Relaxed structures from a DFT study of atomic F adsorbed on Al-terminated RuAl(100) precovered with 4.7 I per nm²

They can include metastable forms and reference structures, such as a clean host or a free molecule. Learned potentials proposed many of the starting structures, and made any amorphous part.

A slab (Al48FI5Ru36), relaxed in rev-vdW-DF2 with the first 48 atoms held:
90
Lattice="10.7907 0 0 -4.1503 9.9606 0 0 0 25" pbc="T T F"
Al 0 0 6
Al 4.15 0.83 6
Al 8.3 1.66 6
Al 1.66 2.49 6
Al 5.81 3.32 6
Al -0.83 4.15 6
Al 3.32 4.98 6
Al 7.471 5.81 6
Al 0.83 6.64 6
Al 4.98 7.471 6
Al -1.66 8.3 6
Al 2.49 9.131 6
Ru 2.075 0.415 7.496
Ru 6.225 1.245 7.496
Ru -0.415 2.075 7.496
Ru 3.735 2.905 7.496
Ru 7.886 3.735 7.496
Ru 1.245 4.565 7.496
Ru 5.395 5.395 7.496
Ru -1.245 6.225 7.496
Ru 2.905 7.056 7.496
Ru 7.055 7.886 7.496
Ru 0.415 8.716 7.496
Ru 4.565 9.546 7.496
Al 0 0 8.993
Al 4.15 0.83 8.993
Al 8.3 1.66 8.993
Al 1.66 2.49 8.993
Al 5.81 3.32 8.993
Al -0.83 4.15 8.993
Al 3.32 4.98 8.993
Al 7.471 5.81 8.993
Al 0.83 6.64 8.993
Al 4.98 7.471 8.993
Al -1.66 8.3 8.993
Al 2.49 9.131 8.993
Ru 2.075 0.415 10.489
Ru 6.225 1.245 10.489
Ru -0.415 2.075 10.489
Ru 3.735 2.905 10.489
Ru 7.886 3.735 10.489
Ru 1.245 4.565 10.489
Ru 5.395 5.395 10.489
Ru -1.245 6.225 10.489
Ru 2.905 7.056 10.489
Ru 7.055 7.886 10.489
Ru 0.415 8.716 10.489
Ru 4.565 9.546 10.489
Al 8.302 1.656 11.943
Al 4.148 0.847 11.972
Al 1.651 2.5 11.988
Al 5.777 3.333 11.989
Al -0.809 4.156 11.979
Al 3.321 4.98 12.007
Al 7.43 5.84 12.001
Al 0.832 6.63 11.989
Al 5.003 7.447 12.016
Al -1.678 8.305 11.995
Al 2.508 9.11 11.973
Al -4.115 9.94 11.994
Ru 7.856 3.733 13.45
Ru 2.118 0.412 13.525
Ru 6.235 1.222 13.481
Ru -0.424 2.083 13.48
Ru 3.694 2.919 13.516
Ru -1.26 6.226 13.464
Ru 2.892 7.03 13.516
Ru 0.442 8.749 13.497
Ru 4.605 9.548 13.475
Ru 1.239 4.568 13.611
Ru 5.381 5.382 13.626
Ru 7.063 7.893 13.656
Al 8.303 1.664 14.738
Al 0.044 0.052 14.915
Al 4.178 0.877 14.898
Al 1.619 2.453 14.913
Al 5.772 3.268 14.89
Al -0.875 4.165 14.871
Al 7.498 5.77 14.913
Al 0.778 6.677 14.886
Al 4.943 7.492 14.932
Al -1.606 8.282 14.913
Al 2.555 9.103 14.867
Al 3.304 4.981 15.042
F 3.211 4.977 16.735
I 0.772 1.242 17.33
I 5.073 1.987 17.286
I 8.547 4.483 17.28
I -0.296 7.809 17.299
I 3.827 8.489 17.299

A slab (Al48FI5Ru36), relaxed in rev-vdW-DF2 with the first 48 atoms held:
90
Lattice="10.7907 0 0 -4.1503 9.9606 0 0 0 25" pbc="T T F"
Al 0 0 6
Al 4.15 0.83 6
Al 8.3 1.66 6
Al 1.66 2.49 6
Al 5.81 3.32 6
Al -0.83 4.15 6
Al 3.32 4.98 6
Al 7.471 5.81 6
Al 0.83 6.64 6
Al 4.98 7.471 6
Al -1.66 8.3 6
Al 2.49 9.131 6
Ru 2.075 0.415 7.496
Ru 6.225 1.245 7.496
Ru -0.415 2.075 7.496
Ru 3.735 2.905 7.496
Ru 7.886 3.735 7.496
Ru 1.245 4.565 7.496
Ru 5.395 5.395 7.496
Ru -1.245 6.225 7.496
Ru 2.905 7.056 7.496
Ru 7.055 7.886 7.496
Ru 0.415 8.716 7.496
Ru 4.565 9.546 7.496
Al 0 0 8.993
Al 4.15 0.83 8.993
Al 8.3 1.66 8.993
Al 1.66 2.49 8.993
Al 5.81 3.32 8.993
Al -0.83 4.15 8.993
Al 3.32 4.98 8.993
Al 7.471 5.81 8.993
Al 0.83 6.64 8.993
Al 4.98 7.471 8.993
Al -1.66 8.3 8.993
Al 2.49 9.131 8.993
Ru 2.075 0.415 10.489
Ru 6.225 1.245 10.489
Ru -0.415 2.075 10.489
Ru 3.735 2.905 10.489
Ru 7.886 3.735 10.489
Ru 1.245 4.565 10.489
Ru 5.395 5.395 10.489
Ru -1.245 6.225 10.489
Ru 2.905 7.056 10.489
Ru 7.055 7.886 10.489
Ru 0.415 8.716 10.489
Ru 4.565 9.546 10.489
Al 10.779 0.002 11.997
Al 4.169 0.821 11.957
Al 8.341 1.65 11.994
Al 1.63 2.506 11.962
Al 5.826 3.306 11.957
Al -0.863 4.161 12.006
Al 3.294 5.002 11.962
Al 7.491 5.808 11.998
Al 0.807 6.667 12.006
Al 4.974 7.481 11.997
Al -1.65 8.282 11.998
Al 2.515 9.097 11.994
Ru 3.716 2.918 13.403
Ru 2.118 0.459 13.499
Ru 6.286 1.205 13.457
Ru -0.383 2.073 13.531
Ru 7.834 3.731 13.532
Ru 1.191 4.601 13.509
Ru 5.371 5.339 13.499
Ru 2.919 7.027 13.531
Ru 7.059 7.883 13.473
Ru 0.399 8.765 13.532
Ru -1.249 6.228 13.678
Ru 4.58 9.536 13.654
Al 4.236 0.935 14.869
Al 8.342 1.69 14.919
Al 1.681 2.55 14.867
Al 5.747 3.201 14.868
Al -0.893 4.092 14.923
Al 3.273 4.938 14.867
Al 7.408 5.824 14.908
Al 0.859 6.72 14.923
Al 5.02 7.414 14.897
Al -1.697 8.353 14.908
Al 2.478 9.081 14.919
Al -4.083 9.946 14.897
F 5.033 2.037 16.236
I 2.369 3.817 17.274
I 6.003 6.244 17.305
I -2.625 9.489 17.305
I 8.997 2.843 17.362
I 1.666 8.033 17.362

A slab (Al48FI5Ru36), relaxed in rev-vdW-DF2 with the first 48 atoms held:
90
Lattice="10.7907 0 0 -4.1503 9.9606 0 0 0 25" pbc="T T F"
Al 0 0 6
Al 4.15 0.83 6
Al 8.3 1.66 6
Al 1.66 2.49 6
Al 5.81 3.32 6
Al -0.83 4.15 6
Al 3.32 4.98 6
Al 7.471 5.81 6
Al 0.83 6.64 6
Al 4.98 7.471 6
Al -1.66 8.3 6
Al 2.49 9.131 6
Ru 2.075 0.415 7.496
Ru 6.225 1.245 7.496
Ru -0.415 2.075 7.496
Ru 3.735 2.905 7.496
Ru 7.886 3.735 7.496
Ru 1.245 4.565 7.496
Ru 5.395 5.395 7.496
Ru -1.245 6.225 7.496
Ru 2.905 7.056 7.496
Ru 7.055 7.886 7.496
Ru 0.415 8.716 7.496
Ru 4.565 9.546 7.496
Al 0 0 8.993
Al 4.15 0.83 8.993
Al 8.3 1.66 8.993
Al 1.66 2.49 8.993
Al 5.81 3.32 8.993
Al -0.83 4.15 8.993
Al 3.32 4.98 8.993
Al 7.471 5.81 8.993
Al 0.83 6.64 8.993
Al 4.98 7.471 8.993
Al -1.66 8.3 8.993
Al 2.49 9.131 8.993
Ru 2.075 0.415 10.489
Ru 6.225 1.245 10.489
Ru -0.415 2.075 10.489
Ru 3.735 2.905 10.489
Ru 7.886 3.735 10.489
Ru 1.245 4.565 10.489
Ru 5.395 5.395 10.489
Ru -1.245 6.225 10.489
Ru 2.905 7.056 10.489
Ru 7.055 7.886 10.489
Ru 0.415 8.716 10.489
Ru 4.565 9.546 10.489
Al -0.014 0.033 11.982
Al 4.158 0.81 11.992
Al 8.322 1.652 12.011
Al 1.641 2.494 11.995
Al 5.839 3.316 11.975
Al -0.818 4.126 12.008
Al 3.306 5.002 11.973
Al 7.481 5.784 11.955
Al 0.82 6.653 11.994
Al 4.948 7.462 11.969
Al -1.632 8.305 11.983
Al 2.471 9.146 12.003
Ru 7.026 7.875 13.442
Ru 2.074 0.411 13.463
Ru 6.205 1.27 13.512
Ru 3.765 2.939 13.484
Ru 1.272 4.559 13.53
Ru 5.395 5.378 13.47
Ru -1.252 6.237 13.484
Ru 2.858 7.087 13.521
Ru 4.581 9.508 13.521
Ru 7.911 3.706 13.555
Ru -0.404 2.069 13.654
Ru 0.416 8.718 13.67
Al 7.47 5.805 14.744
Al 4.101 0.881 14.898
Al 8.28 1.602 14.929
Al 1.717 2.47 14.91
Al -0.809 4.192 14.928
Al 3.339 5.025 14.881
Al 0.781 6.586 14.929
Al 4.945 7.414 14.873
Al -1.72 8.31 14.881
Al 2.521 9.202 14.935
Al -4.112 9.917 14.89
Al 5.848 3.341 14.973
F 6.004 3.472 16.657
I 7.507 0.411 17.339
I 2.993 1.986 17.296
I 4.088 6.259 17.267
I -3.121 8.614 17.274
I -0.095 5.361 17.356

A slab (Al48FI5Ru36), relaxed in rev-vdW-DF2 with the first 48 atoms held:
90
Lattice="10.7907 0 0 -4.1503 9.9606 0 0 0 25" pbc="T T F"
Al 0 0 6
Al 4.15 0.83 6
Al 8.3 1.66 6
Al 1.66 2.49 6
Al 5.81 3.32 6
Al -0.83 4.15 6
Al 3.32 4.98 6
Al 7.471 5.81 6
Al 0.83 6.64 6
Al 4.98 7.471 6
Al -1.66 8.3 6
Al 2.49 9.131 6
Ru 2.075 0.415 7.496
Ru 6.225 1.245 7.496
Ru -0.415 2.075 7.496
Ru 3.735 2.905 7.496
Ru 7.886 3.735 7.496
Ru 1.245 4.565 7.496
Ru 5.395 5.395 7.496
Ru -1.245 6.225 7.496
Ru 2.905 7.056 7.496
Ru 7.055 7.886 7.496
Ru 0.415 8.716 7.496
Ru 4.565 9.546 7.496
Al 0 0 8.993
Al 4.15 0.83 8.993
Al 8.3 1.66 8.993
Al 1.66 2.49 8.993
Al 5.81 3.32 8.993
Al -0.83 4.15 8.993
Al 3.32 4.98 8.993
Al 7.471 5.81 8.993
Al 0.83 6.64 8.993
Al 4.98 7.471 8.993
Al -1.66 8.3 8.993
Al 2.49 9.131 8.993
Ru 2.075 0.415 10.489
Ru 6.225 1.245 10.489
Ru -0.415 2.075 10.489
Ru 3.735 2.905 10.489
Ru 7.886 3.735 10.489
Ru 1.245 4.565 10.489
Ru 5.395 5.395 10.489
Ru -1.245 6.225 10.489
Ru 2.905 7.056 10.489
Ru 7.055 7.886 10.489
Ru 0.415 8.716 10.489
Ru 4.565 9.546 10.489
Al 0.004 0.011 12.013
Al 4.16 0.819 11.957
Al 8.351 1.656 11.989
Al 1.608 2.499 11.979
Al 5.817 3.339 11.977
Al -0.854 4.138 12.005
Al 3.327 5.002 11.976
Al 7.46 5.787 12.008
Al 0.83 6.664 11.979
Al 4.987 7.454 11.988
Al -1.668 8.316 11.983
Al 2.503 9.098 11.98
Ru 6.277 1.212 13.435
Ru 3.704 2.912 13.399
Ru 2.115 0.466 13.524
Ru 7.852 3.688 13.539
Ru 1.209 4.606 13.508
Ru -1.233 6.26 13.518
Ru 2.908 7.029 13.511
Ru 7.066 7.864 13.508
Ru 0.395 8.757 13.528
Ru -0.41 2.082 13.611
Ru 4.572 9.541 13.559
Ru 5.393 5.344 13.655
Al 4.985 7.469 14.799
Al 4.231 0.93 14.864
Al 1.663 2.551 14.899
Al 5.749 3.185 14.894
Al -0.885 4.174 14.906
Al 3.268 4.926 14.898
Al 7.519 5.77 14.919
Al 0.84 6.697 14.899
Al -1.692 8.352 14.896
Al 2.483 9.096 14.893
Al -4.103 9.948 14.915
Al 8.319 1.633 14.999
F 4.988 2.019 16.232
I 2.332 3.735 17.316
I -2 5.164 17.318
I 1.563 7.9 17.302
I -2.84 9.225 17.313
I 8.271 1.211 17.565

A slab (Al48FI5Ru36), relaxed in rev-vdW-DF2 with the first 48 atoms held:
90
Lattice="10.7907 0 0 -4.1503 9.9606 0 0 0 25" pbc="T T F"
Al 0 0 6
Al 4.15 0.83 6
Al 8.3 1.66 6
Al 1.66 2.49 6
Al 5.81 3.32 6
Al -0.83 4.15 6
Al 3.32 4.98 6
Al 7.471 5.81 6
Al 0.83 6.64 6
Al 4.98 7.471 6
Al -1.66 8.3 6
Al 2.49 9.131 6
Ru 2.075 0.415 7.496
Ru 6.225 1.245 7.496
Ru -0.415 2.075 7.496
Ru 3.735 2.905 7.496
Ru 7.886 3.735 7.496
Ru 1.245 4.565 7.496
Ru 5.395 5.395 7.496
Ru -1.245 6.225 7.496
Ru 2.905 7.056 7.496
Ru 7.055 7.886 7.496
Ru 0.415 8.716 7.496
Ru 4.565 9.546 7.496
Al 0 0 8.993
Al 4.15 0.83 8.993
Al 8.3 1.66 8.993
Al 1.66 2.49 8.993
Al 5.81 3.32 8.993
Al -0.83 4.15 8.993
Al 3.32 4.98 8.993
Al 7.471 5.81 8.993
Al 0.83 6.64 8.993
Al 4.98 7.471 8.993
Al -1.66 8.3 8.993
Al 2.49 9.131 8.993
Ru 2.075 0.415 10.489
Ru 6.225 1.245 10.489
Ru -0.415 2.075 10.489
Ru 3.735 2.905 10.489
Ru 7.886 3.735 10.489
Ru 1.245 4.565 10.489
Ru 5.395 5.395 10.489
Ru -1.245 6.225 10.489
Ru 2.905 7.056 10.489
Ru 7.055 7.886 10.489
Ru 0.415 8.716 10.489
Ru 4.565 9.546 10.489
Al -0.014 0.033 11.982
Al 4.158 0.81 11.992
Al 8.322 1.652 12.011
Al 1.64 2.494 11.996
Al 5.838 3.315 11.974
Al -0.818 4.126 12.008
Al 3.306 5.002 11.973
Al 7.481 5.784 11.954
Al 0.82 6.653 11.994
Al 4.948 7.462 11.969
Al -1.632 8.305 11.983
Al 2.472 9.146 12.003
Ru 7.027 7.875 13.443
Ru 2.074 0.412 13.463
Ru 6.206 1.27 13.512
Ru 3.765 2.94 13.483
Ru 1.272 4.56 13.531
Ru 5.395 5.377 13.469
Ru -1.252 6.238 13.483
Ru 2.858 7.087 13.52
Ru 4.582 9.508 13.522
Ru 7.911 3.707 13.554
Ru -0.404 2.07 13.655
Ru 0.416 8.718 13.669
Al 7.47 5.804 14.742
Al 4.102 0.881 14.896
Al 8.279 1.602 14.929
Al 1.718 2.471 14.91
Al -0.808 4.193 14.928
Al 3.338 5.025 14.882
Al 0.782 6.587 14.929
Al 4.945 7.413 14.873
Al -1.719 8.311 14.882
Al 2.521 9.202 14.936
Al -4.111 9.917 14.89
Al 5.847 3.34 14.973
F 6.005 3.475 16.656
I 7.507 0.411 17.339
I 2.999 1.994 17.294
I 4.089 6.26 17.266
I -3.112 8.62 17.275
I -0.102 5.361 17.355

A slab (Al48I5Ru36), relaxed in rev-vdW-DF2 with the first 48 atoms held:
89
Lattice="10.7907 0 0 -4.1503 9.9606 0 0 0 25" pbc="T T F"
Al 0 0 6
Al 4.15 0.83 6
Al 8.3 1.66 6
Al 1.66 2.49 6
Al 5.81 3.32 6
Al -0.83 4.15 6
Al 3.32 4.98 6
Al 7.471 5.81 6
Al 0.83 6.64 6
Al 4.98 7.471 6
Al -1.66 8.3 6
Al 2.49 9.131 6
Ru 2.075 0.415 7.496
Ru 6.225 1.245 7.496
Ru -0.415 2.075 7.496
Ru 3.735 2.905 7.496
Ru 7.886 3.735 7.496
Ru 1.245 4.565 7.496
Ru 5.395 5.395 7.496
Ru -1.245 6.225 7.496
Ru 2.905 7.056 7.496
Ru 7.055 7.886 7.496
Ru 0.415 8.716 7.496
Ru 4.565 9.546 7.496
Al 0 0 8.993
Al 4.15 0.83 8.993
Al 8.3 1.66 8.993
Al 1.66 2.49 8.993
Al 5.81 3.32 8.993
Al -0.83 4.15 8.993
Al 3.32 4.98 8.993
Al 7.471 5.81 8.993
Al 0.83 6.64 8.993
Al 4.98 7.471 8.993
Al -1.66 8.3 8.993
Al 2.49 9.131 8.993
Ru 2.075 0.415 10.489
Ru 6.225 1.245 10.489
Ru -0.415 2.075 10.489
Ru 3.735 2.905 10.489
Ru 7.886 3.735 10.489
Ru 1.245 4.565 10.489
Ru 5.395 5.395 10.489
Ru -1.245 6.225 10.489
Ru 2.905 7.056 10.489
Ru 7.055 7.886 10.489
Ru 0.415 8.716 10.489
Ru 4.565 9.546 10.489
Al 8.299 1.653 11.948
Al 4.15 0.838 11.97
Al 1.648 2.5 11.989
Al 5.778 3.331 11.987
Al -0.813 4.156 11.979
Al 3.32 4.981 11.991
Al 7.44 5.842 11.997
Al 0.832 6.627 11.99
Al 5.005 7.451 12.014
Al -1.678 8.304 11.997
Al 2.507 9.122 11.971
Al -4.117 9.94 11.998
Ru 2.115 0.411 13.532
Ru 6.23 1.228 13.497
Ru -0.425 2.083 13.485
Ru 3.698 2.898 13.504
Ru 7.853 3.732 13.454
Ru -1.255 6.227 13.471
Ru 2.89 7.053 13.508
Ru 0.441 8.744 13.502
Ru 4.604 9.547 13.489
Ru 1.219 4.562 13.634
Ru 5.409 5.389 13.626
Ru 7.064 7.892 13.662
Al 8.304 1.663 14.743
Al 3.318 4.98 14.81
Al 0.039 0.051 14.918
Al 4.177 0.864 14.9
Al 1.619 2.442 14.916
Al 5.774 3.271 14.891
Al -0.898 4.159 14.88
Al 7.521 5.777 14.921
Al 0.776 6.683 14.891
Al 4.945 7.494 14.937
Al -1.608 8.283 14.916
Al 2.552 9.118 14.869
I 5.013 2.093 17.323
I 8.563 4.496 17.308
I -0.306 7.84 17.324
I 3.834 8.344 17.345
I 0.758 1.23 17.353
